Relaxed structures: ZrS2 on Mo0.5W0.5S2

In the stack, the two sheets are strained by up to about 3% to share a cell.

The stack (Mo8S58W8Zr13), relaxed in r2SCAN+rVV10:
87
Lattice="12.9836 0 0 6.4918 11.2447 0 0 0 23.3182" pbc="T T F"
S 3.246 1.88 7.026
S 6.493 1.882 7.026
S 9.738 1.879 7.026
S 12.983 1.881 7.028
S 4.871 4.679 7.024
S 8.112 4.679 7.023
S 11.361 4.678 7.022
S 14.605 4.678 7.022
S 6.491 7.502 7.026
S 9.736 7.504 7.023
S 12.984 7.5 7.02
S 16.231 7.502 7.025
S 8.116 10.303 7.023
S 11.36 10.303 7.019
S 14.61 10.302 7.021
S 17.852 10.302 7.025
W 4.87 2.819 8.562
W 8.116 2.82 8.562
W 11.36 2.819 8.563
W 14.607 2.818 8.563
Mo 3.245 5.613 8.559
Mo 6.491 5.616 8.562
Mo 9.736 5.617 8.557
Mo 12.982 5.614 8.557
W 8.113 8.444 8.56
W 11.361 8.442 8.553
W 14.607 8.439 8.556
W 17.852 8.441 8.562
Mo 6.492 11.238 8.562
Mo 9.739 11.239 8.559
Mo 12.987 11.238 8.555
Mo 16.231 11.237 8.562
S 3.249 1.88 10.097
S 6.497 1.876 10.095
S 9.737 1.878 10.099
S 12.983 1.879 10.1
S 4.867 4.68 10.102
S 8.115 4.684 10.1
S 11.353 4.684 10.095
S 14.603 4.68 10.097
S 6.492 7.503 10.098
S 9.737 7.506 10.087
S 12.98 7.5 10.081
S 16.226 7.494 10.094
S 8.118 10.307 10.097
S 11.368 10.304 10.087
S 14.607 10.297 10.092
S 17.855 10.3 10.102
S 11.298 0.748 13.395
S 1.805 1.611 13.396
S 5.3 2.48 13.398
S 8.799 3.34 13.398
S 12.301 4.205 13.4
S 15.794 5.072 13.399
S 6.304 5.934 13.396
S 9.798 6.797 13.406
S 13.295 7.667 13.41
S 16.791 8.536 13.399
S 7.3 9.392 13.398
S 10.792 10.26 13.407
S 14.288 11.132 13.403
Zr 0.309 0.17 14.874
Zr 3.806 1.036 14.876
Zr 7.302 1.902 14.877
Zr 10.798 2.765 14.876
Zr 14.293 3.628 14.875
Zr 4.805 4.495 14.876
Zr 8.299 5.36 14.876
Zr 11.795 6.224 14.878
Zr 15.292 7.087 14.877
Zr 5.801 7.954 14.875
Zr 9.297 8.821 14.878
Zr 12.795 9.686 14.879
Zr 16.29 10.55 14.874
S 5.801 0.459 16.353
S 9.3 1.325 16.353
S 12.795 2.186 16.354
S 3.307 3.053 16.354
S 6.801 3.919 16.355
S 10.297 4.78 16.355
S 13.794 5.647 16.354
S 4.305 6.513 16.355
S 7.799 7.378 16.353
S 11.297 8.243 16.354
S 14.795 9.108 16.353
S 18.285 9.974 16.353
S 8.797 10.84 16.354
